Relaxed structures from a DFT study of these cases:
- MoCl5 adsorbed on a full inhibitor layer of pinacolborane (bound by HBpin + H* → BC6H12O2* + H2; 1.7 per nm²) on amorphous Si3N4 with 4.3 NH2 and 4.3 NH per nm²
- the reaction N-H* + MoCl5 → N-MoCl4* + HCl at a full inhibitor layer of pinacolborane (bound by HBpin + H* → BC6H12O2* + H2; 1.7 per nm²) on amorphous Si3N4 with 4.3 NH2 and 4.3 NH per nm²
- the reaction N-[C6H12BO2]* + MoCl5 → N-MoCl4* + [C6H12BO2]Cl at a full inhibitor layer of pinacolborane (bound by HBpin + H* → BC6H12O2* + H2; 1.7 per nm²) on amorphous Si3N4 with 4.3 NH2 and 4.3 NH per nm²
- MoCl5 adsorbed on a full inhibitor layer of pinacolborane (bound by HBpin + H* → BC6H12O2* + H2; 1.7 per nm²), less one molecule per cell, on amorphous Si3N4 with 4.3 NH2 and 4.3 NH per nm²
- the reaction N-H* + MoCl5 → N-MoCl4* + HCl at a full inhibitor layer of pinacolborane (bound by HBpin + H* → BC6H12O2* + H2; 1.7 per nm²), less one molecule per cell, on amorphous Si3N4 with 4.3 NH2 and 4.3 NH per nm²
- the reaction N-[C6H12BO2]* + MoCl5 → N-MoCl4* + [C6H12BO2]Cl at a full inhibitor layer of pinacolborane (bound by HBpin + H* → BC6H12O2* + H2; 1.7 per nm²), less one molecule per cell, on amorphous Si3N4 with 4.3 NH2 and 4.3 NH per nm²

They can include metastable forms and reference structures, such as a clean host or a free molecule. Learned potentials proposed many of the starting structures, and made any amorphous part.

A slab (B2C12Cl5H50MoN46O4Si31, net moment 1 μB), relaxed in r2SCAN+rVV10 with the first 39 atoms held:
151
Lattice="10.7284 0 0 0.5929 10.8538 0 0 0 27.5" pbc="T T F"
H 2.188 4.547 6
H 5.754 2.33 6.18
H 10.494 4.261 6.169
H 3.997 7.335 6.398
H 6.981 8.052 6.417
H 3.483 2.948 6.589
H 6.258 10.457 6.727
H 5.228 4.859 6.786
Si 1.007 4.577 6.898
H 1.956 8.568 7.009
H 10.335 1.802 7.178
N 3.734 6.919 7.282
Si 5.192 1.868 7.478
N 3.711 2.662 7.536
N 8.811 6.255 7.483
H 2.967 10.382 7.474
N 5.474 0.144 7.553
H 8.732 0.884 7.605
H 11.187 8.916 7.608
N 0.959 6.191 7.706
Si 7.428 7.49 7.714
N 8.138 0.096 7.828
Si 4.791 5.75 7.882
Si 2.231 7.385 7.867
N 10.335 8.554 8.019
N 1.193 3.546 8.275
Si 10.277 6.88 8.401
N 3.258 10.443 8.433
Si 10.619 2.415 8.501
N 6.178 6.616 8.522
Si 6.697 0.455 8.707
N 6.376 2.136 8.839
Si 2.889 3.427 8.774
Si 9.291 9.658 8.783
Si 8.696 4.95 8.914
N 7.897 8.588 8.904
N 9.094 3.269 8.985
N 3.942 4.813 9.137
N 2.371 7.853 9.543
Si 2.273 0.799 9.613
N 0.552 1.144 9.558
Si 3.476 9.25 9.621
Si 7.497 3.026 9.845
N 9.794 5.965 9.788
N 7.265 4.742 9.877
N 3.089 2.26 9.995
N 4.985 8.622 9.986
Si 6.652 8.919 10.048
Si 6.425 6.198 10.232
N 7.099 10.535 10.342
N 9.643 10.549 10.302
Si 3.907 5.091 10.826
N 3.47 10.55 10.794
Si 10.527 0.281 10.888
Si 1.961 7.057 11.1
N 7.021 7.595 11.114
N 5.002 6.283 11.235
N 2.281 5.339 11.26
N 7.787 2.47 11.467
Si 10.03 5.749 11.455
Si 8.426 10.368 11.506
Si 3.646 2.446 11.634
N 4.619 3.795 11.609
Si 4.704 7.937 11.627
N 0.992 9.682 11.551
N 11.106 7.065 11.746
N 10.523 4.126 11.841
N 3.035 7.988 12.13
N 4.745 1.269 12.239
N 10.472 1.351 12.27
Si 9.435 2.779 12.304
N 8.965 8.883 12.314
Si 4.395 10.703 12.274
Si 1.458 4.255 12.413
Si 10.632 8.606 12.363
H 5.089 4.016 12.483
N 8.7 6.029 12.498
Si 6.45 1.789 12.563
N 2.202 2.68 12.566
Si 7.931 7.535 12.554
N 5.261 9.267 12.59
Si 2.141 9.355 12.821
N 7.379 0.396 12.901
Si 1.26 1.387 13.236
H 8.636 5.389 13.283
N 2.935 10.817 13.274
H 5.856 9.125 13.405
N 6.174 2.892 13.831
N 0.84 8.805 13.828
H 7.916 10.704 13.75
N 9.04 3.195 13.937
N 1.525 4.884 14.004
N 7.125 7.773 14.062
H 6.921 3.437 14.236
H 1.579 5.872 14.205
H 5.354 2.786 14.411
H 9.849 3.577 14.421
H 6.514 7.05 14.422
H 8.667 2.45 14.518
H 2.08 4.355 14.662
H 7.78 8.053 14.788
N 0.84 1.646 14.88
B 0.564 8.221 15.086
H 10.65 1.341 15.178
H 5.15 0.462 15.275
H 10.189 5.549 15.408
O 10.01 8.2 15.606
O 3.126 2.032 15.704
H 8.531 6.084 15.734
B 1.854 1.512 15.874
O 1.477 7.562 15.874
H 4.411 10.307 15.863
C 4.579 0.177 16.163
C 9.518 5.937 16.178
H 5.803 2.489 16.465
Cl 8.289 0.573 16.584
C 10.018 7.262 16.722
C 3.944 1.43 16.753
H 1.153 5.11 16.835
H 5.858 10.566 16.873
H 9.425 5.193 16.967
O 1.693 0.849 17.066
C 0.807 7.23 17.126
C 5.002 2.413 17.202
H 4.581 3.403 17.374
H 8.065 7.809 17.429
C 1.306 5.878 17.593
Cl 10.062 2.909 17.811
H 2.373 5.944 17.814
C 9.092 7.776 17.803
H 0.902 9.304 17.752
C 2.885 1.114 17.857
H 5.447 2.061 18.133
C 1.185 8.315 18.118
H 9.36 8.778 18.127
H 3.912 9.862 18.091
H 2.376 3.205 18.151
H 2.267 8.306 18.246
H 0.786 5.568 18.501
Mo 8.616 1.334 18.71
C 2.591 2.316 18.746
H 9.111 7.108 18.667
C 3.797 10.755 18.702
H 0.722 8.149 19.091
H 4.127 0.062 19.261
H 1.713 2.097 19.354
H 3.429 2.529 19.411
H 2.988 10.583 19.414
Cl 7.538 10.717 19.426
Cl 7.497 3.027 19.692
Cl 10.188 0.357 19.933

A slab (B2C12Cl5H50MoN46O4Si31, net moment 1.9 μB), relaxed in r2SCAN+rVV10 with the first 39 atoms held:
151
Lattice="10.7284 0 0 0.5929 10.8538 0 0 0 27.5" pbc="T T F"
H 2.188 4.547 6
H 5.754 2.33 6.18
H 10.494 4.261 6.169
H 3.997 7.335 6.398
H 6.981 8.052 6.417
H 3.483 2.948 6.589
H 6.258 10.457 6.727
H 5.228 4.859 6.786
Si 1.007 4.577 6.898
H 1.956 8.568 7.009
H 10.335 1.802 7.178
N 3.734 6.919 7.282
Si 5.192 1.868 7.478
N 3.711 2.662 7.536
N 8.811 6.255 7.483
H 2.967 10.382 7.474
N 5.474 0.144 7.553
H 8.732 0.884 7.605
H 11.187 8.916 7.608
N 0.959 6.191 7.706
Si 7.428 7.49 7.714
N 8.138 0.096 7.828
Si 4.791 5.75 7.882
Si 2.231 7.385 7.867
N 10.335 8.554 8.019
N 1.193 3.546 8.275
Si 10.277 6.88 8.401
N 3.258 10.443 8.433
Si 10.619 2.415 8.501
N 6.178 6.616 8.522
Si 6.697 0.455 8.707
N 6.376 2.136 8.839
Si 2.889 3.427 8.774
Si 9.291 9.658 8.783
Si 8.696 4.95 8.914
N 7.897 8.588 8.904
N 9.094 3.269 8.985
N 3.942 4.813 9.137
N 2.371 7.853 9.543
Si 2.269 0.798 9.615
N 0.547 1.136 9.56
Si 3.475 9.249 9.622
Si 7.495 3.028 9.843
N 9.79 5.972 9.783
N 7.265 4.744 9.876
N 3.085 2.259 9.995
N 4.986 8.625 9.99
Si 6.655 8.921 10.051
Si 6.428 6.201 10.234
N 7.104 10.534 10.347
N 9.643 10.527 10.309
Si 3.913 5.091 10.824
N 3.463 10.546 10.799
Si 10.522 0.273 10.896
Si 1.965 7.057 11.102
N 7.024 7.599 11.12
N 5.003 6.287 11.235
N 2.286 5.338 11.251
Si 10.029 5.747 11.444
N 7.782 2.471 11.461
Si 8.429 10.349 11.518
Si 3.649 2.448 11.632
N 4.623 3.795 11.606
Si 4.706 7.94 11.634
N 0.979 9.68 11.587
N 11.11 7.055 11.747
N 10.522 4.118 11.793
N 3.035 7.992 12.135
N 4.745 1.269 12.238
N 10.465 1.356 12.265
Si 9.43 2.787 12.287
N 8.971 8.87 12.347
Si 4.392 10.707 12.28
Si 1.442 4.248 12.38
Si 10.638 8.58 12.397
H 5.1 4.007 12.48
N 8.705 6.019 12.49
Si 6.454 1.785 12.561
N 2.205 2.69 12.567
Si 7.932 7.52 12.565
N 5.258 9.27 12.6
Si 2.145 9.361 12.838
N 7.375 0.388 12.898
Si 1.251 1.396 13.233
H 8.615 5.352 13.252
N 2.931 10.831 13.279
H 5.854 9.129 13.414
N 6.17 2.89 13.827
H 7.984 10.752 13.782
N 9.049 3.272 13.901
N 0.869 8.766 13.855
N 1.425 4.894 13.968
H 1.282 5.885 14.098
N 7.11 7.715 14.071
H 6.912 3.421 14.259
H 9.861 3.694 14.348
H 5.367 2.739 14.42
H 6.482 6.983 14.379
H 8.668 2.583 14.542
H 2.124 4.538 14.606
H 7.766 7.917 14.822
N 0.776 1.682 14.853
H 10.548 1.501 15.126
B 0.64 8.364 15.19
O 10.146 7.854 15.596
O 3.061 2.034 15.66
H 4.666 0.016 15.768
B 1.724 1.755 15.898
H 9.838 5.385 16.196
O 1.568 8.407 16.205
H 0.844 5.657 16.332
Cl 8.369 0.969 16.419
H 5.783 2.071 16.398
H 3.754 10.377 16.557
C 4.069 0.119 16.678
C 10.613 5.84 16.813
C 3.742 1.595 16.869
H 4.818 3.477 16.885
C 10.333 7.328 16.944
C 4.992 2.416 17.063
O 1.441 1.55 17.229
Cl 7.782 3.967 17.331
H 8.253 6.963 17.306
C 0.854 8.129 17.447
H 10.535 10.022 17.417
H 2.536 3.967 17.505
H 5.245 10.58 17.511
C 9.058 7.57 17.725
H 8.762 8.618 17.693
H 10.611 5.348 17.787
H 2.187 6.472 17.885
C 2.662 1.851 17.958
H 5.324 2.317 18.101
C 11.212 9.464 18.064
H 1.382 10.064 18.192
C 2.591 3.315 18.379
C 1.778 7.357 18.369
Mo 7.964 2.021 18.521
H 2.609 7.999 18.667
H 9.182 7.272 18.769
H 3.321 10.755 18.9
H 1.691 3.47 18.975
H 3.454 3.604 18.98
H 10.734 9.332 19.037
Cl 6.861 0.108 19.104
C 2.791 0.953 19.17
H 1.247 7.049 19.272
Cl 9.972 1.887 19.386
H 3.751 1.126 19.662
H 2.002 1.174 19.891
Cl 6.914 3.097 20.284

A slab (B2C12Cl5H50MoN46O4Si31, net moment 1.8 μB), relaxed in r2SCAN+rVV10 with the first 39 atoms held:
151
Lattice="10.7284 0 0 0.5929 10.8538 0 0 0 27.5" pbc="T T F"
H 2.188 4.547 6
H 5.754 2.33 6.18
H 10.494 4.261 6.169
H 3.997 7.335 6.398
H 6.981 8.052 6.417
H 3.483 2.948 6.589
H 6.258 10.457 6.727
H 5.228 4.859 6.786
Si 1.007 4.577 6.898
H 1.956 8.568 7.009
H 10.335 1.802 7.178
N 3.734 6.919 7.282
Si 5.192 1.868 7.478
N 3.711 2.662 7.536
N 8.811 6.255 7.483
H 2.967 10.382 7.474
N 5.474 0.144 7.553
H 8.732 0.884 7.605
H 11.187 8.916 7.608
N 0.959 6.191 7.706
Si 7.428 7.49 7.714
N 8.138 0.096 7.828
Si 4.791 5.75 7.882
Si 2.231 7.385 7.867
N 10.335 8.554 8.019
N 1.193 3.546 8.275
Si 10.277 6.88 8.401
N 3.258 10.443 8.433
Si 10.619 2.415 8.501
N 6.178 6.616 8.522
Si 6.697 0.455 8.707
N 6.376 2.136 8.839
Si 2.889 3.427 8.774
Si 9.291 9.658 8.783
Si 8.696 4.95 8.914
N 7.897 8.588 8.904
N 9.094 3.269 8.985
N 3.942 4.813 9.137
N 2.371 7.853 9.543
Si 2.271 0.799 9.615
N 0.55 1.142 9.561
Si 3.475 9.252 9.624
Si 7.497 3.026 9.843
N 9.794 5.966 9.785
N 7.265 4.741 9.878
N 3.086 2.26 9.997
N 4.983 8.625 9.991
Si 6.651 8.919 10.048
Si 6.425 6.198 10.231
N 7.101 10.534 10.342
N 9.644 10.541 10.305
Si 3.909 5.092 10.823
N 3.46 10.55 10.8
Si 10.527 0.276 10.894
Si 1.963 7.058 11.1
N 7.022 7.594 11.113
N 5.001 6.286 11.236
N 2.284 5.339 11.253
Si 10.031 5.746 11.449
N 7.788 2.465 11.463
Si 8.427 10.358 11.508
Si 3.648 2.449 11.633
N 4.625 3.795 11.604
Si 4.702 7.94 11.631
N 0.985 9.679 11.571
N 11.108 7.058 11.741
N 10.525 4.121 11.824
N 3.031 7.991 12.138
N 4.742 1.269 12.243
N 10.474 1.352 12.273
Si 9.436 2.782 12.293
N 8.964 8.875 12.324
Si 4.388 10.704 12.278
Si 1.454 4.26 12.403
Si 10.631 8.588 12.373
H 5.094 4.018 12.477
N 8.703 6.022 12.491
Si 6.451 1.783 12.558
N 2.208 2.692 12.572
Si 7.928 7.524 12.556
N 5.26 9.27 12.595
Si 2.137 9.36 12.838
N 7.383 0.393 12.902
Si 1.263 1.4 13.238
H 8.634 5.375 13.271
N 2.931 10.826 13.288
H 5.84 9.122 13.419
H 7.89 10.688 13.74
N 6.178 2.883 13.83
N 0.844 8.778 13.84
N 9.033 3.232 13.918
N 1.487 4.918 13.985
H 1.451 5.921 14.109
N 7.111 7.733 14.063
H 6.907 3.462 14.216
H 5.346 2.799 14.393
H 9.849 3.606 14.398
H 6.48 7.008 14.382
H 8.639 2.502 14.5
H 2.132 4.488 14.637
H 7.784 7.936 14.799
N 0.804 1.713 14.862
H 10.649 1.324 15.165
B 0.497 8.419 15.162
O 9.915 8.102 15.499
O 2.986 2.501 15.691
H 5.115 1.012 15.801
B 1.745 1.923 15.907
H 9.231 5.666 16.067
H 10.992 5.736 16.133
O 1.361 8.331 16.224
H 5.544 3.342 16.431
H 3.781 0.105 16.531
C 4.486 0.924 16.69
C 10.08 6.014 16.663
C 9.968 7.519 16.84
C 3.752 2.24 16.909
C 4.723 3.378 17.148
H 4.229 4.346 17.072
H 7.847 7.352 17.139
O 1.52 1.582 17.217
H 10.458 10.183 17.287
Cl 8.631 2.732 17.392
C 0.537 8.17 17.419
H 5.131 0.684 17.536
H 10.054 5.496 17.622
C 8.698 7.875 17.583
H 8.504 8.946 17.563
H 1.927 4.153 17.667
C 2.626 2.133 17.987
H 1.614 6.376 17.956
C 11.025 9.561 17.984
H 5.162 3.289 18.144
H 1.255 10.049 18.159
C 1.284 7.307 18.412
C 2.165 3.488 18.5
H 8.767 7.554 18.625
H 3.115 0.181 18.782
H 2.16 7.844 18.778
H 10.473 9.518 18.924
C 2.952 1.198 19.133
H 1.259 3.356 19.092
H 2.919 3.965 19.128
Cl 7.305 0.387 19.18
H 0.648 7.067 19.267
Mo 8.41 2.4 19.616
H 3.853 1.534 19.652
H 2.13 1.192 19.848
Cl 9.418 4.469 20.023
Cl 10.036 1.332 20.704
Cl 6.562 3.14 20.663

A slab (B2C12H50N46O4Si31), relaxed in r2SCAN+rVV10 with the first 39 atoms held:
145
Lattice="10.7284 0 0 0.5929 10.8538 0 0 0 27.5" pbc="T T F"
H 2.188 4.547 6
H 5.754 2.33 6.18
H 10.494 4.261 6.169
H 3.997 7.335 6.398
H 6.981 8.052 6.417
H 3.483 2.948 6.589
H 6.258 10.457 6.727
H 5.228 4.859 6.786
Si 1.007 4.577 6.898
H 1.956 8.568 7.009
H 10.335 1.802 7.178
N 3.734 6.919 7.282
Si 5.192 1.868 7.478
N 3.711 2.662 7.536
N 8.811 6.255 7.483
H 2.967 10.382 7.474
N 5.474 0.144 7.553
H 8.732 0.884 7.605
H 11.187 8.916 7.608
N 0.959 6.191 7.706
Si 7.428 7.49 7.714
N 8.138 0.096 7.828
Si 4.791 5.75 7.882
Si 2.231 7.385 7.867
N 10.335 8.554 8.019
N 1.193 3.546 8.275
Si 10.277 6.88 8.401
N 3.258 10.443 8.433
Si 10.619 2.415 8.501
N 6.178 6.616 8.522
Si 6.697 0.455 8.707
N 6.376 2.136 8.839
Si 2.889 3.427 8.774
Si 9.291 9.658 8.783
Si 8.696 4.95 8.914
N 7.897 8.588 8.904
N 9.094 3.269 8.985
N 3.942 4.813 9.137
N 2.371 7.853 9.543
Si 2.267 0.796 9.617
N 0.545 1.144 9.564
Si 3.485 9.261 9.63
Si 7.497 3.028 9.842
N 9.798 5.964 9.785
N 7.273 4.74 9.892
N 3.081 2.263 9.999
N 4.977 8.622 10
Si 6.636 8.917 10.039
Si 6.422 6.199 10.219
N 7.1 10.532 10.341
N 9.646 10.536 10.309
Si 3.915 5.093 10.821
N 3.432 10.559 10.808
Si 10.529 0.272 10.894
Si 1.966 7.06 11.095
N 7.023 7.593 11.106
N 2.29 5.337 11.263
N 5.009 6.278 11.25
Si 10.03 5.744 11.445
N 7.786 2.459 11.467
Si 8.424 10.35 11.5
Si 3.651 2.444 11.628
N 4.632 3.79 11.603
Si 4.704 7.941 11.619
N 0.976 9.675 11.583
N 11.111 7.052 11.746
N 10.523 4.116 11.823
N 3.03 7.986 12.143
N 4.736 1.264 12.246
N 10.478 1.351 12.28
Si 9.432 2.777 12.288
N 8.961 8.87 12.334
Si 4.375 10.7 12.27
Si 1.448 4.257 12.396
Si 10.627 8.579 12.372
H 5.087 4.04 12.472
N 8.711 6.024 12.498
Si 7.922 7.519 12.544
Si 6.446 1.767 12.553
N 2.218 2.697 12.582
N 5.252 9.27 12.6
Si 2.142 9.359 12.832
N 7.386 0.385 12.9
Si 1.272 1.395 13.23
H 8.629 5.363 13.263
N 2.931 10.821 13.312
H 5.803 9.127 13.442
H 7.854 10.657 13.718
N 0.847 8.761 13.848
N 6.191 2.805 13.888
N 9.027 3.244 13.913
N 1.447 4.922 13.992
H 1.41 5.932 14.061
N 7.103 7.712 14.061
H 6.846 3.517 14.169
H 5.279 2.852 14.317
H 9.854 3.594 14.392
H 6.466 6.981 14.355
H 8.593 2.533 14.489
H 2.175 4.555 14.593
H 7.785 7.879 14.796
N 0.813 1.735 14.86
H 10.638 1.388 15.148
B 0.489 8.484 15.172
O 9.904 8.163 15.532
O 2.994 2.522 15.717
B 1.718 2.009 15.906
H 5.047 0.984 16.051
H 9.258 5.76 16.252
H 11.012 5.874 16.325
O 1.334 8.484 16.267
H 5.532 3.329 16.471
H 3.659 0.184 16.797
C 10.09 6.165 16.831
C 4.384 0.992 16.918
C 9.95 7.681 16.897
C 3.688 2.346 16.982
H 4.25 4.439 16.985
H 10.38 10.37 17.149
O 1.422 1.803 17.241
C 4.699 3.462 17.162
H 7.826 7.496 17.18
C 0.498 8.396 17.446
H 1.944 4.399 17.467
H 8.444 9.124 17.486
C 8.66 8.063 17.598
H 4.981 0.805 17.812
H 10.073 5.714 17.825
C 10.948 9.821 17.904
C 2.507 2.381 18.005
H 1.164 10.345 18.045
H 1.595 6.668 18.14
H 5.105 3.443 18.175
C 2.088 3.799 18.367
C 1.246 7.628 18.516
H 8.719 7.828 18.663
H 2.113 8.206 18.842
H 10.388 9.841 18.841
H 1.139 3.759 18.903
H 2.879 0.499 19.005
H 2.825 4.292 19.004
C 2.725 1.548 19.252
H 0.607 7.453 19.385
H 3.593 1.909 19.807
H 1.851 1.624 19.901

A slab (B2C12H50N46O4Si31), relaxed in r2SCAN+rVV10 with the first 39 atoms held:
145
Lattice="10.7284 0 0 0.5929 10.8538 0 0 0 27.5" pbc="T T F"
H 2.188 4.547 6
H 5.754 2.33 6.18
H 10.494 4.261 6.169
H 3.997 7.335 6.398
H 6.981 8.052 6.417
H 3.483 2.948 6.589
H 6.258 10.457 6.727
H 5.228 4.859 6.786
Si 1.007 4.577 6.898
H 1.956 8.568 7.009
H 10.335 1.802 7.178
N 3.734 6.919 7.282
Si 5.192 1.868 7.478
N 3.711 2.662 7.536
N 8.811 6.255 7.483
H 2.967 10.382 7.474
N 5.474 0.144 7.553
H 8.732 0.884 7.605
H 11.187 8.916 7.608
N 0.959 6.191 7.706
Si 7.428 7.49 7.714
N 8.138 0.096 7.828
Si 4.791 5.75 7.882
Si 2.231 7.385 7.867
N 10.335 8.554 8.019
N 1.193 3.546 8.275
Si 10.277 6.88 8.401
N 3.258 10.443 8.433
Si 10.619 2.415 8.501
N 6.178 6.616 8.522
Si 6.697 0.455 8.707
N 6.376 2.136 8.839
Si 2.889 3.427 8.774
Si 9.291 9.658 8.783
Si 8.696 4.95 8.914
N 7.897 8.588 8.904
N 9.094 3.269 8.985
N 3.942 4.813 9.137
N 2.371 7.853 9.543
Si 2.267 0.795 9.617
N 0.545 1.144 9.562
Si 3.485 9.261 9.63
Si 7.496 3.029 9.841
N 9.8 5.962 9.787
N 7.273 4.74 9.891
N 3.08 2.263 10
N 4.977 8.622 10
Si 6.636 8.917 10.039
Si 6.422 6.199 10.219
N 7.097 10.533 10.34
N 9.644 10.537 10.309
Si 3.913 5.094 10.821
N 3.433 10.56 10.808
Si 10.528 0.273 10.89
Si 1.963 7.062 11.094
N 7.023 7.593 11.106
N 2.286 5.339 11.26
N 5.009 6.277 11.251
Si 10.033 5.747 11.449
N 7.786 2.461 11.465
Si 8.42 10.354 11.5
Si 3.648 2.442 11.628
N 4.624 3.791 11.606
Si 4.703 7.94 11.618
N 0.978 9.679 11.579
N 11.109 7.059 11.749
N 10.527 4.121 11.839
N 3.03 7.984 12.141
N 4.735 1.265 12.249
N 10.476 1.351 12.273
Si 9.432 2.777 12.287
N 8.956 8.874 12.334
Si 4.376 10.698 12.271
Si 1.458 4.258 12.4
Si 10.624 8.592 12.371
H 5.084 4.04 12.472
N 8.709 6.024 12.498
Si 7.921 7.521 12.543
Si 6.444 1.773 12.551
N 2.212 2.689 12.581
N 5.252 9.269 12.6
Si 2.141 9.353 12.83
N 7.384 0.391 12.899
Si 1.266 1.389 13.226
H 8.634 5.37 13.269
N 2.93 10.815 13.313
H 5.803 9.12 13.441
H 7.857 10.665 13.718
N 0.84 8.775 13.846
N 6.191 2.824 13.876
N 9.02 3.22 13.916
N 1.516 4.919 13.995
H 1.608 5.922 14.097
N 7.1 7.708 14.058
H 6.863 3.517 14.167
H 5.286 2.874 14.317
H 9.846 3.55 14.408
H 6.474 6.97 14.357
H 8.586 2.493 14.473
H 2.157 4.447 14.62
H 7.767 7.907 14.798
N 0.804 1.701 14.866
H 10.638 1.311 15.128
B 0.544 8.247 15.113
H 5.076 0.708 15.512
H 10.46 5.48 15.602
O 9.96 8.089 15.556
O 3.033 2.264 15.763
H 8.738 5.806 15.819
B 1.77 1.708 15.903
O 1.461 7.798 16.04
H 4.328 10.578 16.112
C 9.712 5.835 16.313
C 4.481 0.471 16.395
H 5.634 2.84 16.51
C 9.999 7.267 16.747
C 3.816 1.755 16.878
H 1.403 5.435 17.138
H 5.141 0.05 17.156
O 1.561 1.165 17.154
H 9.682 5.153 17.166
C 4.858 2.782 17.274
C 0.741 7.481 17.255
H 7.939 7.567 17.274
H 4.416 3.769 17.402
C 8.925 7.752 17.705
H 11.216 9.584 17.726
C 1.372 6.245 17.865
H 9.018 8.818 17.904
C 2.716 1.505 17.961
H 2.174 3.596 18.067
H 5.337 2.489 18.211
H 2.394 6.471 18.175
C 0.887 8.678 18.183
H 1.948 8.844 18.368
H 3.743 10.279 18.361
C 2.363 2.763 18.743
H 0.814 5.911 18.742
H 8.982 7.21 18.651
C 3.018 0.359 18.904
H 11.119 8.51 19.14
H 1.455 2.576 19.318
H 3.159 3.047 19.433
H 3.926 0.565 19.474
H 2.193 0.235 19.608

A slab (B2C12H50N46O4Si31), relaxed in r2SCAN+rVV10 with the first 39 atoms held:
145
Lattice="10.7284 0 0 0.5929 10.8538 0 0 0 27.5" pbc="T T F"
H 2.188 4.547 6
H 5.754 2.33 6.18
H 10.494 4.261 6.169
H 3.997 7.335 6.398
H 6.981 8.052 6.417
H 3.483 2.948 6.589
H 6.258 10.457 6.727
H 5.228 4.859 6.786
Si 1.007 4.577 6.898
H 1.956 8.568 7.009
H 10.335 1.802 7.178
N 3.734 6.919 7.282
Si 5.192 1.868 7.478
N 3.711 2.662 7.536
N 8.811 6.255 7.483
H 2.967 10.382 7.474
N 5.474 0.144 7.553
H 8.732 0.884 7.605
H 11.187 8.916 7.608
N 0.959 6.191 7.706
Si 7.428 7.49 7.714
N 8.138 0.096 7.828
Si 4.791 5.75 7.882
Si 2.231 7.385 7.867
N 10.335 8.554 8.019
N 1.193 3.546 8.275
Si 10.277 6.88 8.401
N 3.258 10.443 8.433
Si 10.619 2.415 8.501
N 6.178 6.616 8.522
Si 6.697 0.455 8.707
N 6.376 2.136 8.839
Si 2.889 3.427 8.774
Si 9.291 9.658 8.783
Si 8.696 4.95 8.914
N 7.897 8.588 8.904
N 9.094 3.269 8.985
N 3.942 4.813 9.137
N 2.371 7.853 9.543
Si 2.269 0.796 9.617
N 0.547 1.144 9.56
Si 3.485 9.26 9.63
Si 7.495 3.028 9.843
N 9.796 5.967 9.786
N 7.274 4.741 9.893
N 3.079 2.265 10.003
N 4.979 8.623 9.999
Si 6.637 8.92 10.038
Si 6.422 6.2 10.219
N 7.099 10.535 10.34
N 9.646 10.542 10.305
Si 3.916 5.09 10.822
N 3.436 10.56 10.807
Si 10.53 0.274 10.889
Si 1.971 7.059 11.096
N 7.016 7.597 11.112
N 5.009 6.276 11.249
N 2.293 5.335 11.272
Si 10.032 5.747 11.445
N 7.782 2.46 11.468
Si 8.426 10.356 11.497
Si 3.649 2.445 11.633
N 4.634 3.788 11.607
Si 4.713 7.941 11.617
N 0.982 9.676 11.569
N 0.387 7.055 11.745
N 10.521 4.117 11.817
N 3.037 7.986 12.139
N 4.738 1.265 12.248
N 10.477 1.353 12.273
Si 9.431 2.779 12.285
N 8.966 8.874 12.325
Si 4.379 10.701 12.269
Si 1.443 4.257 12.403
Si 10.632 8.585 12.365
H 5.081 4.044 12.477
N 8.718 6.033 12.502
Si 7.927 7.528 12.544
Si 6.448 1.769 12.558
N 2.217 2.7 12.593
N 5.255 9.272 12.601
Si 2.149 9.361 12.819
N 7.389 0.386 12.899
Si 1.269 1.391 13.23
H 8.618 5.361 13.255
N 2.932 10.822 13.308
H 5.814 9.136 13.437
H 7.864 10.657 13.717
N 0.852 8.768 13.837
N 6.192 2.798 13.9
N 9.025 3.25 13.907
N 1.407 4.916 14.002
H 1.323 5.923 14.081
N 7.121 7.727 14.068
H 6.837 3.521 14.175
H 5.279 2.842 14.326
H 9.843 3.618 14.387
H 6.48 7.002 14.365
H 8.579 2.552 14.489
H 2.131 4.573 14.62
H 7.812 7.882 14.799
N 0.782 1.697 14.857
H 10.571 1.423 15.101
B 0.487 8.68 15.183
O 9.9 8.425 15.585
O 2.977 2.348 15.761
B 1.678 1.888 15.928
H 4.927 0.687 16.05
O 1.334 8.832 16.267
H 5.548 2.988 16.54
H 8.509 10.318 16.646
H 0.536 6.344 16.798
H 4.093 10.799 16.785
H 10.209 10.811 16.804
C 4.27 0.709 16.922
C 3.652 2.099 17.022
C 9.846 8.682 17.008
H 4.327 4.153 17.084
C 4.723 3.15 17.235
C 9.439 10.14 17.191
O 1.363 1.655 17.255
H 7.818 8.036 17.284
H 9 6.722 17.352
C 0.595 8.417 17.44
H 1.991 4.221 17.529
C 0.885 6.936 17.647
C 8.816 7.759 17.63
H 1.964 6.803 17.735
H 4.861 0.468 17.808
C 2.468 2.171 18.039
H 5.125 3.082 18.249
H 9.274 10.381 18.243
C 2.111 3.602 18.419
H 1.029 10.298 18.41
H 0.416 6.553 18.556
C 1.065 9.232 18.626
H 8.828 7.842 18.718
H 2.098 8.967 18.859
H 2.782 0.268 19.015
H 1.162 3.593 18.958
H 2.87 4.053 19.061
C 2.647 1.315 19.275
H 11.184 9.019 19.508
H 3.513 1.651 19.848
H 1.764 1.4 19.911
